Relaxed structures from a DFT study of interstitial H near the interface of amorphous HfO2 on amorphous InGaZn4O7

They can include metastable forms and reference structures, such as a clean host or a free molecule. Learned potentials proposed many of the starting structures, and made any amorphous part.

A periodic cell (Ga11HHf40In11O157Zn44, charge +1), relaxed in r2SCAN:
264
Lattice="11 0 0 0 11 0 0 0 26.5684" pbc="T T T"
O 4.386 8.621 0.139
O 10.949 7.129 0.562
O 2.949 6.479 0.664
In 1.5 2.522 0.85
O 6.768 8.98 0.929
O 9.717 9.509 0.888
Zn 7.341 7.122 1.131
Zn 0.155 10.799 1.063
O 6.181 5.559 1.325
Zn 5.908 1.806 1.441
O 1.297 4.48 1.477
Zn 2.864 8.372 1.462
O 1.867 9.974 1.468
O 5.18 10.99 1.54
In 7.988 10.521 1.597
O 10.873 1.585 2.025
Zn 4.428 6.017 1.973
Zn 3.332 0.06 2.152
Zn 10.169 7.937 2.189
O 7.807 1.451 2.321
O 2.643 1.863 2.478
Zn 5.542 9.15 2.53
O 5.413 3.251 2.597
O 8.912 4.133 2.677
Zn 6.938 4.375 2.701
Ga 9.311 2.368 2.775
O 8.429 7.263 2.795
O 4.245 7.803 2.875
Zn 1.477 5.174 3.225
O 3.458 5.42 3.613
O 7.059 9.961 3.592
Zn 0.996 1.842 3.715
In 3.746 3.218 3.747
O 0.122 6.506 3.654
O 10.274 9.174 3.912
O 4.008 10.572 4.003
In 9.058 5.712 4.125
Zn 5.801 0.252 4.377
O 1.729 3.524 4.445
O 9.969 1.877 4.515
Zn 8.22 8.688 4.459
O 7.106 4.88 4.632
Ga 3.637 7.045 4.6
O 2.205 8.347 4.573
Zn 10.157 10.941 4.711
Ga 0.417 7.953 4.767
O 5.038 2.061 5.04
O 1.289 0.297 5.085
Ga 2.754 10.027 5.161
Zn 6.38 3.36 5.472
O 8.29 7.196 5.681
O 5.067 7.374 5.71
Zn 1.058 4.683 5.92
O 10.063 4.956 5.865
Zn 9.575 3.064 6.103
Zn 6.545 6.139 6.1
O 8.92 10.391 6.103
O 2.393 6.081 6.272
O 6.026 10.848 6.383
Ga 1.202 1.346 6.636
O 0.111 7.929 6.574
O 7.781 2.417 6.737
Zn 5.394 8.984 6.721
Zn 4.689 1.302 6.773
Ga 7.711 0.5 6.925
O 0.472 2.985 6.927
O 5.371 4.49 6.893
O 3.317 9.489 6.874
In 9.489 6.563 7.324
O 2.869 1.129 7.404
Zn 10.217 9.556 7.359
Zn 3.724 5.28 7.47
Zn 2.009 7.648 7.54
O 0.15 0.272 7.711
O 7.654 5.503 7.975
O 6.381 8.333 8.326
In 6.61 3.627 8.418
Ga 2.681 10.45 8.448
O 5.244 2.003 8.524
O 7.734 0.26 8.738
Zn 0.666 3.873 8.715
O 10.716 5.561 8.73
O 9.438 8.375 8.749
O 3.525 6.879 8.835
O 1.505 9.062 8.847
O 2.629 4.129 8.893
Zn 3.344 2.343 9.223
Ga 0.263 0.913 9.442
Zn 4.661 8.348 9.407
Zn 5.786 0.497 9.581
In 6.751 6.437 9.594
O 4.22 10.238 9.575
O 2.069 0.762 9.838
O 10.694 2.584 9.805
In 7.749 9.321 9.776
O 5.365 4.875 10.069
In 10.987 8.924 10.308
Zn 8.281 1.324 10.429
O 7.375 3.091 10.416
In 3.307 5.507 10.438
O 10.137 10.862 10.391
Ga 10.298 5.899 10.46
O 6.063 7.973 10.828
O 8.445 6.108 10.874
O 4.065 2.094 11.094
O 0.549 7.087 11.094
O 6.923 10.939 11.067
Zn 5.58 3.34 11.383
O 8.964 8.855 11.495
In 3.342 10.935 11.498
Zn 8.422 4.252 11.621
O 10.416 4.532 11.719
Zn 10.741 2.605 11.762
O 1.601 9.757 11.923
O 2.277 4.61 12.062
O 3.729 6.851 12.117
Zn 2.078 7.918 12.194
O 9.084 1.56 12.295
Zn 2.64 2.685 12.307
Zn 9.463 10.599 12.255
Zn 8.341 7.374 12.531
Ga 5.193 7.911 12.527
O 4.737 9.697 12.578
Zn 6.439 10.689 12.907
O 0.996 1.798 12.954
Zn 0.549 5.439 13.062
O 5.161 3.974 13.245
O 6.579 7.031 13.398
O 3.635 0.812 13.462
O 8.182 4.072 13.552
Zn 3.463 5.092 13.621
O 6.535 1.556 13.698
Zn 1.082 10.835 13.687
O 1.412 7.074 13.799
Ga 8.263 2.236 13.854
Zn 6.521 5.108 13.917
O 9.56 6.647 13.881
O 10.228 9.947 13.902
O 2.94 3.162 14.325
O 7.194 9.572 14.306
Zn 10.765 8.095 14.361
Hf 4.747 2.101 14.5
O 10.932 4.248 14.627
Zn 4.092 10.168 14.601
O 4.536 8.172 14.752
O 2.185 9.667 14.883
Hf 1.132 2.666 14.976
O 9.316 1.543 15.198
Hf 9.28 5.226 15.325
Hf 2.59 7.674 15.44
Hf 8.784 10.307 15.407
O 3.146 5.703 15.48
Hf 6.539 7.857 15.516
O 1.007 0.823 15.581
O 7.236 5.886 15.598
O 4.79 0.689 15.993
O 8.485 8.336 16.139
O 5.024 3.504 16.165
O 8.159 3.775 16.246
O 0.664 7.888 16.182
O 7.545 0.459 16.544
O 10.284 9.968 16.663
O 1.8 3.311 16.8
H 5.138 2.876 16.9
Hf 1.338 10.254 16.876
O 5.393 6.562 17.049
O 5.893 9.1 17.02
O 9.777 6.003 17.095
Hf 8.706 2.086 17.244
Hf 3.276 4.691 17.244
O 2.938 8.784 17.181
Hf 6.658 4.841 17.444
Hf 10.135 7.988 17.512
Hf 5.855 0.064 17.66
O 1.936 0.697 18.085
O 10.227 3.515 18.082
Hf 4.496 7.959 18.2
O 10.149 1.029 18.29
O 7.219 2.916 18.346
O 2.934 6.3 18.369
Hf 0.885 2.297 18.516
O 4.874 4.305 18.483
O 0.425 9.314 18.665
O 7.704 5.871 18.765
O 8.774 8.685 18.94
O 7.487 0.341 19.005
O 4.736 9.901 18.983
O 5.062 1.527 19.17
O 2.298 3.859 19.187
Hf 9.603 5.132 19.199
O 0.182 6.719 19.233
Hf 9.335 10.631 19.591
O 5.629 7.44 19.855
Hf 4.179 3.271 20.108
Hf 1.778 5.692 20.151
Hf 7.207 2.037 20.335
Hf 7.665 7.73 20.336
O 8.642 3.673 20.404
O 0.62 2.032 20.518
Hf 1.107 8.879 20.453
Hf 4.362 0.023 20.561
O 2.4 10.396 20.609
O 2.698 7.582 20.699
O 10.937 4.678 20.775
O 8.973 1.161 20.853
O 8.955 6.422 20.975
O 5.886 3.46 21.11
O 10.857 10.398 21.064
O 3.345 1.73 21.19
O 3.521 4.976 21.225
O 8.334 9.554 21.295
O 6.154 0.564 21.433
Hf 10.002 2.778 21.592
Hf 4.685 7.41 21.7
Hf 1.582 0.808 21.885
O 4.704 9.482 21.89
O 10.955 7.989 22.052
O 6.699 8.024 22.189
O 1.38 5.92 22.35
Hf 10.172 5.932 22.53
O 5.743 5.91 22.639
O 7.831 2.561 22.679
Hf 6.58 10.077 22.732
O 1.675 3.18 22.918
Hf 9.898 9.891 22.878
O 10.822 1.169 22.976
Hf 6.521 4.093 22.998
O 1.573 9.733 23.006
O 10.272 3.966 23.236
Hf 2.888 4.62 23.166
O 3.574 7.331 23.389
O 8.254 5.504 23.48
Hf 1.542 7.71 23.464
O 4.599 3.49 23.634
O 8.281 10.906 23.57
O 2.407 0.971 23.795
O 8.854 8.268 23.78
Hf 7.099 7.11 24.12
O 5.718 0.617 24.238
Hf 0.49 2.484 24.528
O 10.951 6.744 24.487
O 6.064 8.925 24.519
Hf 7.739 1.52 24.671
O 10.759 9.718 24.776
Hf 4.066 1.887 24.873
Zn 9.108 4.165 24.937
O 2.439 5.689 24.853
O 7.159 3.586 24.991
Hf 1.836 10.438 25.021
O 9.521 2.111 25.146
O 5.594 6.126 25.26
O 2.129 8.421 25.289
Hf 3.9 7.164 25.485
O 2.376 2.949 25.552
Hf 9.848 8.123 25.664
O 3.658 0.043 25.802
O 10.957 4.133 25.755
O 8.18 7.038 25.927
O 0.82 0.906 26.058
Hf 5.553 10.191 26.092
O 7.277 0.403 26.329
Zn 5.897 4.414 26.29
O 5.087 2.621 26.404
Hf 1.086 5.655 26.419

A periodic cell (Ga11HHf40In11O157Zn44, net moment 1 μB), relaxed in r2SCAN:
264
Lattice="11 0 0 0 11 0 0 0 26.5684" pbc="T T T"
O 4.389 8.598 0.085
O 2.962 6.436 0.623
O 10.94 7.106 0.553
In 1.467 2.528 0.857
O 6.756 8.953 0.917
O 9.704 9.486 0.883
Zn 7.339 7.102 1.115
Zn 0.114 10.801 1.059
O 6.169 5.551 1.319
O 1.883 9.983 1.259
Zn 5.896 1.78 1.44
Zn 2.865 8.359 1.404
O 1.274 4.489 1.467
O 5.167 10.963 1.519
In 7.97 10.493 1.603
O 10.842 1.573 2.021
Zn 4.412 5.993 1.969
Zn 3.311 0.047 2.114
Zn 10.151 7.907 2.188
O 7.781 1.431 2.315
O 2.609 1.838 2.471
O 5.36 3.247 2.549
Zn 5.52 9.127 2.518
O 8.88 4.117 2.669
Zn 6.901 4.35 2.702
Ga 9.279 2.354 2.782
O 8.406 7.247 2.786
O 4.196 7.796 2.839
Zn 1.446 5.171 3.223
O 3.432 5.41 3.6
O 0.091 6.507 3.644
O 7.024 9.941 3.586
Zn 0.965 1.828 3.723
In 3.717 3.203 3.744
O 10.245 9.171 3.906
O 3.961 10.566 3.979
In 9.027 5.697 4.124
Zn 5.762 0.231 4.377
O 1.694 3.519 4.428
O 9.939 1.867 4.516
O 2.168 8.351 4.548
Zn 8.191 8.679 4.466
O 7.072 4.866 4.619
Ga 3.591 7.035 4.595
Zn 10.117 10.931 4.73
Ga 0.385 7.95 4.769
O 5.015 2.053 5.027
O 1.253 0.287 5.091
Ga 2.724 10.021 5.163
Zn 6.359 3.35 5.487
O 8.261 7.183 5.677
O 5.045 7.385 5.669
Zn 1.04 4.678 5.915
O 10.042 4.95 5.864
Zn 9.551 3.057 6.11
Zn 6.509 6.136 6.087
O 8.877 10.366 6.114
O 2.377 6.088 6.246
O 5.987 10.838 6.382
Ga 1.168 1.336 6.646
O 0.084 7.925 6.579
O 7.759 2.399 6.742
Zn 5.357 8.972 6.721
Zn 4.66 1.304 6.771
Ga 7.673 0.482 6.941
O 0.449 2.984 6.928
O 5.353 4.506 6.887
O 3.274 9.472 6.88
In 9.465 6.556 7.329
O 2.839 1.113 7.406
Zn 10.189 9.549 7.373
Zn 3.694 5.279 7.466
Zn 1.977 7.652 7.546
O 0.084 0.287 7.717
O 7.65 5.495 7.98
O 6.346 8.325 8.326
In 6.604 3.623 8.409
O 5.213 2.015 8.515
Ga 2.653 10.444 8.466
Zn 0.625 3.875 8.714
O 7.678 0.25 8.766
O 10.703 5.578 8.751
O 3.473 6.883 8.837
O 9.408 8.385 8.776
O 2.591 4.13 8.875
O 1.453 9.073 8.859
Zn 3.298 2.341 9.203
Ga 0.225 0.916 9.45
Zn 4.628 8.342 9.398
Zn 5.749 0.517 9.593
In 6.735 6.431 9.592
O 4.195 10.239 9.592
O 2.027 0.757 9.842
O 10.648 2.588 9.818
In 7.702 9.323 9.793
O 5.331 4.885 10.065
In 10.938 8.94 10.33
O 7.359 3.098 10.433
In 3.265 5.491 10.433
O 10.088 10.894 10.43
Zn 8.276 1.348 10.456
Ga 10.278 5.907 10.481
O 6.039 7.98 10.827
O 8.424 6.121 10.901
O 6.88 0.024 11.13
O 4.022 2.095 11.062
O 0.503 7.114 11.141
Zn 5.539 3.337 11.337
O 8.895 8.879 11.532
In 3.34 10.967 11.522
Zn 8.395 4.26 11.642
O 10.397 4.538 11.743
Zn 10.748 2.614 11.765
O 1.6 9.781 11.959
O 2.249 4.586 12.077
O 3.701 6.819 12.146
Zn 2.062 7.931 12.212
Zn 9.391 10.623 12.284
O 9.068 1.597 12.394
Zn 2.67 2.668 12.367
Ga 5.172 7.879 12.507
Zn 8.324 7.359 12.568
O 4.686 9.653 12.584
Zn 6.391 10.621 12.91
O 0.986 1.785 12.976
Zn 0.505 5.461 13.104
O 5.158 3.89 13.22
O 6.53 7.012 13.427
O 3.836 0.884 13.473
O 8.164 4.129 13.577
Zn 3.432 5.115 13.593
Zn 1.059 10.8 13.704
O 1.404 7.098 13.827
O 9.546 6.66 13.935
O 10.202 9.94 13.909
Ga 8.459 2.364 14.002
Zn 6.461 5.074 13.971
O 6.704 1.548 14.177
O 7.177 9.585 14.317
O 2.854 3.153 14.383
Zn 10.772 8.087 14.414
Zn 4.053 10.212 14.587
Hf 4.683 2.297 14.708
O 10.866 4.283 14.658
O 4.517 8.226 14.832
O 2.166 9.648 14.91
Hf 0.99 2.63 14.982
H 6.886 1.064 15.055
O 9.555 1.674 15.315
Hf 9.253 5.275 15.427
O 3.126 5.717 15.427
Hf 8.817 10.224 15.428
Hf 2.582 7.671 15.495
Hf 6.5 7.861 15.541
O 1.085 0.793 15.594
O 7.238 5.899 15.616
O 4.779 0.749 16.073
O 5.054 3.783 16.086
O 8.5 8.319 16.136
O 0.663 7.807 16.245
O 8.134 3.728 16.256
O 7.528 0.547 16.38
O 10.333 9.912 16.627
O 1.759 3.319 16.762
Hf 1.372 10.297 16.937
O 5.389 6.631 17.023
O 5.944 9.152 17.039
Hf 3.339 4.621 17.14
O 9.763 5.989 17.238
O 2.905 8.827 17.245
Hf 8.755 2.067 17.371
Hf 6.559 4.809 17.379
Hf 10.187 7.979 17.6
Hf 5.877 0.129 17.654
O 2.069 0.74 18.087
O 10.291 0.993 18.223
O 10.216 3.453 18.17
Hf 4.495 7.985 18.204
O 2.971 6.27 18.26
Hf 0.973 2.316 18.488
O 4.894 4.32 18.503
O 7.554 3.283 18.599
O 0.334 9.518 18.725
O 7.684 0.632 18.819
O 7.569 5.996 18.765
O 8.743 8.798 18.887
O 4.771 9.959 18.948
O 2.357 3.844 19.132
O 5.193 1.562 19.2
Hf 9.216 4.883 19.268
O 0.442 7.075 19.339
Hf 9.483 10.656 19.59
O 5.62 7.514 19.844
Hf 1.832 5.723 20.037
Hf 4.212 3.267 20.089
Hf 7.668 7.75 20.247
Hf 1.12 8.798 20.422
O 0.79 1.988 20.488
Hf 7.261 2.074 20.478
Hf 4.413 0.014 20.561
O 10.94 4.707 20.611
O 2.811 7.58 20.626
O 2.466 10.341 20.6
O 9.112 1.265 20.807
O 8.615 3.746 20.821
O 9.018 6.459 20.838
O 5.891 3.515 21.109
O 10.93 10.392 21.098
O 3.423 1.694 21.229
O 3.513 4.962 21.185
O 6.268 0.473 21.346
O 8.405 9.596 21.268
Hf 10.263 2.781 21.568
Hf 4.7 7.451 21.696
Hf 1.666 0.714 21.904
O 4.741 9.506 21.92
O 6.759 8.021 22.132
O 10.958 8.011 22.079
O 1.372 5.937 22.283
Hf 10.18 5.926 22.433
O 5.72 5.939 22.629
O 7.559 2.401 22.73
Hf 6.65 10.05 22.726
O 10.867 1.185 22.93
O 1.66 3.182 22.882
Hf 9.922 9.89 22.881
Hf 6.519 4.116 23.008
Hf 2.88 4.628 23.107
O 1.645 9.723 23.057
O 10.299 3.985 23.198
O 8.263 5.52 23.386
O 3.561 7.343 23.372
Hf 1.527 7.695 23.487
O 4.59 3.51 23.634
O 8.315 10.905 23.586
O 2.369 0.977 23.847
O 8.847 8.287 23.778
Hf 7.118 7.1 24.092
O 5.72 0.568 24.219
Hf 0.527 2.443 24.527
O 10.927 6.715 24.471
O 6.084 8.893 24.489
Hf 7.713 1.525 24.668
O 2.421 5.681 24.799
O 10.78 9.696 24.779
Hf 4.076 1.886 24.86
Zn 9.157 4.163 24.905
O 7.228 3.638 24.993
O 9.534 2.101 25.066
Hf 1.86 10.404 25.107
O 5.61 6.098 25.232
O 2.104 8.365 25.323
Hf 3.913 7.125 25.453
O 2.407 2.934 25.579
O 10.986 4.1 25.74
Hf 9.846 8.104 25.656
O 3.687 0.045 25.797
O 8.182 7.006 25.905
O 0.802 0.907 26.059
Hf 5.568 10.171 26.063
O 7.282 0.368 26.321
O 5.173 2.588 26.349
Zn 5.937 4.407 26.291
Hf 1.091 5.651 26.396

A periodic cell (Ga11HHf40In11O157Zn44, charge -1), relaxed in r2SCAN:
264
Lattice="11 0 0 0 11 0 0 0 26.5684" pbc="T T T"
O 4.393 8.602 0.088
O 10.931 7.109 0.548
O 2.952 6.449 0.644
In 1.476 2.524 0.865
O 6.751 8.968 0.927
O 9.705 9.488 0.88
Zn 7.33 7.112 1.133
Zn 0.114 10.806 1.075
O 1.896 9.992 1.224
O 6.167 5.552 1.3
Zn 2.881 8.372 1.442
Zn 5.876 1.798 1.464
O 1.266 4.485 1.474
O 5.169 10.978 1.499
In 7.977 10.502 1.611
O 10.844 1.579 2.019
Zn 4.421 5.993 1.987
Zn 3.315 0.056 2.118
Zn 10.15 7.914 2.198
O 7.78 1.454 2.28
O 2.617 1.843 2.478
O 5.351 3.275 2.55
Zn 5.527 9.141 2.552
O 8.882 4.135 2.657
Zn 6.904 4.364 2.702
Ga 9.278 2.37 2.777
O 8.403 7.26 2.782
O 4.211 7.798 2.844
Zn 1.444 5.181 3.23
O 3.431 5.416 3.6
O 0.094 6.529 3.629
O 7.037 9.966 3.586
Zn 0.963 1.843 3.729
In 3.72 3.215 3.767
O 10.258 9.188 3.894
O 3.982 10.56 3.964
In 9.027 5.715 4.125
Zn 5.774 0.252 4.391
O 1.69 3.534 4.426
O 9.939 1.883 4.507
O 2.179 8.365 4.529
Zn 8.207 8.723 4.505
O 7.074 4.883 4.613
Ga 3.587 7.026 4.623
Zn 10.139 10.947 4.729
Ga 0.396 7.966 4.763
O 5.029 2.061 5.027
O 1.267 0.299 5.084
Ga 2.74 10.031 5.158
Zn 6.377 3.362 5.496
O 8.275 7.2 5.673
O 5.063 7.397 5.659
Zn 1.053 4.695 5.921
O 10.057 4.968 5.856
Zn 9.567 3.073 6.113
Zn 6.522 6.147 6.098
O 8.884 10.358 6.095
O 2.407 6.108 6.228
O 6.001 10.845 6.382
Ga 1.186 1.351 6.643
O 0.107 7.939 6.574
O 7.777 2.407 6.731
Zn 5.368 8.978 6.724
Zn 4.683 1.322 6.781
Ga 7.691 0.491 6.929
O 0.465 3.001 6.928
O 5.362 4.511 6.887
O 3.288 9.477 6.873
In 9.478 6.57 7.328
O 2.856 1.12 7.399
Zn 10.207 9.564 7.368
Zn 3.705 5.284 7.476
Zn 2.001 7.676 7.541
O 0.086 0.309 7.708
O 7.661 5.514 7.965
O 6.357 8.333 8.328
In 6.626 3.633 8.408
O 5.23 2.024 8.526
Ga 2.68 10.462 8.466
Zn 0.639 3.885 8.72
O 7.707 0.263 8.754
O 10.715 5.588 8.751
O 3.481 6.901 8.835
O 9.424 8.399 8.768
O 2.604 4.146 8.884
O 1.474 9.097 8.854
Zn 3.323 2.363 9.212
Ga 0.247 0.932 9.443
Zn 4.642 8.356 9.4
Zn 5.777 0.528 9.604
In 6.739 6.446 9.585
O 4.215 10.253 9.6
O 2.051 0.783 9.84
O 10.659 2.599 9.828
In 7.715 9.336 9.792
O 5.34 4.905 10.07
In 10.954 8.943 10.31
Zn 8.298 1.368 10.422
O 7.375 3.115 10.444
In 3.283 5.516 10.44
O 10.123 10.898 10.422
Ga 10.288 5.918 10.48
O 6.055 8.007 10.838
O 8.432 6.131 10.898
O 6.925 0.019 11.128
O 4.052 2.115 11.075
O 0.529 7.119 11.135
Zn 5.562 3.365 11.349
O 8.933 8.881 11.528
In 3.361 10.995 11.523
Zn 8.411 4.273 11.643
O 10.408 4.551 11.749
Zn 10.76 2.623 11.778
O 1.625 9.805 11.966
O 2.27 4.618 12.1
O 3.729 6.865 12.171
Zn 2.081 7.95 12.183
Zn 9.392 10.631 12.252
O 9.085 1.595 12.368
Zn 2.705 2.695 12.381
Zn 8.304 7.376 12.538
Ga 5.194 7.952 12.516
O 4.727 9.735 12.629
O 1.008 1.824 13.002
Zn 6.403 10.774 12.953
Zn 0.581 5.449 13.063
O 5.159 3.969 13.217
O 6.54 7.065 13.449
O 3.739 0.946 13.498
O 8.177 4.118 13.592
Zn 3.49 5.165 13.607
Zn 1.091 10.863 13.674
O 1.407 7.123 13.813
Ga 8.316 2.301 13.923
O 9.537 6.667 13.898
O 10.229 9.955 13.902
O 6.595 1.563 14.035
Zn 6.474 5.118 13.966
Zn 10.764 8.09 14.331
O 7.169 9.624 14.348
O 2.919 3.236 14.4
Zn 4.077 10.272 14.61
Hf 4.753 2.288 14.694
O 10.912 4.265 14.652
O 4.516 8.254 14.836
O 2.181 9.748 14.922
Hf 1.113 2.693 14.996
O 9.318 1.513 15.28
Hf 9.256 5.253 15.334
Hf 2.591 7.735 15.449
Hf 8.836 10.286 15.353
H 6.944 0.897 15.518
O 3.112 5.774 15.465
O 0.969 0.862 15.639
O 7.242 5.906 15.626
Hf 6.505 7.876 15.561
O 4.718 0.733 16.085
O 5.068 3.784 16.092
O 8.494 8.348 16.12
O 0.637 7.996 16.183
O 8.178 3.748 16.255
O 7.349 0.566 16.37
O 10.212 10.023 16.722
O 1.823 3.321 16.825
Hf 1.308 10.287 16.893
Hf 3.372 4.649 17.145
O 9.803 6.01 17.116
O 5.38 6.592 17.051
O 5.896 9.13 17.079
O 2.887 8.796 17.232
Hf 8.743 2.101 17.326
Hf 6.59 4.752 17.393
Hf 10.118 7.997 17.511
Hf 5.75 0.094 17.72
O 1.979 0.694 18.117
O 10.219 3.501 18.087
Hf 4.454 7.932 18.218
O 10.216 1.035 18.307
O 2.962 6.253 18.342
O 7.243 2.951 18.381
Hf 0.925 2.298 18.523
O 4.879 4.308 18.537
O 0.344 9.373 18.696
O 7.591 0.411 18.794
O 7.686 5.868 18.758
O 8.738 8.685 18.912
O 4.677 9.905 19.01
O 5.095 1.507 19.232
O 2.31 3.82 19.225
Hf 9.567 5.136 19.198
O 0.221 6.786 19.259
Hf 9.387 10.602 19.563
O 5.615 7.443 19.85
Hf 4.178 3.265 20.113
Hf 1.812 5.68 20.102
Hf 7.209 2.037 20.329
Hf 7.655 7.689 20.29
O 8.643 3.675 20.414
Hf 1.094 8.827 20.436
O 0.642 2.011 20.528
O 2.734 7.577 20.645
O 2.397 10.349 20.638
Hf 4.355 10.996 20.615
O 10.947 4.671 20.739
O 8.979 1.149 20.798
O 8.979 6.418 20.951
O 5.891 3.436 21.123
O 10.874 10.38 21.073
O 3.353 1.696 21.233
O 3.543 4.989 21.215
O 8.352 9.536 21.262
O 6.216 0.496 21.374
Hf 10.017 2.757 21.574
Hf 4.691 7.391 21.698
Hf 1.579 0.766 21.904
O 4.716 9.463 21.925
O 10.962 7.986 22.05
O 6.717 7.992 22.156
O 1.391 5.924 22.321
Hf 10.194 5.909 22.503
O 5.749 5.892 22.623
O 7.834 2.539 22.653
Hf 6.635 10.038 22.708
O 1.697 3.183 22.928
Hf 9.923 9.873 22.885
O 10.81 1.163 22.956
Hf 6.535 4.079 22.996
O 1.573 9.723 23.054
O 10.284 3.954 23.205
Hf 2.9 4.627 23.151
O 3.571 7.309 23.38
O 8.266 5.491 23.455
Hf 1.539 7.7 23.476
O 8.306 10.903 23.545
O 4.605 3.487 23.627
O 2.337 0.967 23.843
O 8.85 8.27 23.771
Hf 7.108 7.091 24.109
O 5.739 0.612 24.197
Hf 0.516 2.449 24.524
O 10.937 6.729 24.466
O 6.104 8.911 24.493
Hf 7.739 1.498 24.664
O 2.426 5.667 24.835
O 10.751 9.706 24.793
Hf 4.065 1.878 24.858
Zn 9.132 4.141 24.914
O 7.179 3.575 24.976
O 9.529 2.101 25.116
Hf 1.841 10.409 25.114
O 5.597 6.097 25.23
O 2.111 8.369 25.305
Hf 3.899 7.124 25.481
O 2.398 2.928 25.58
O 10.977 4.113 25.73
Hf 9.837 8.111 25.669
O 3.694 0.026 25.757
O 8.169 7.023 25.915
O 0.796 0.911 26.062
Hf 5.576 10.171 26.073
O 7.315 0.348 26.293
Zn 5.912 4.39 26.29
O 5.126 2.583 26.367
Hf 1.084 5.647 26.416
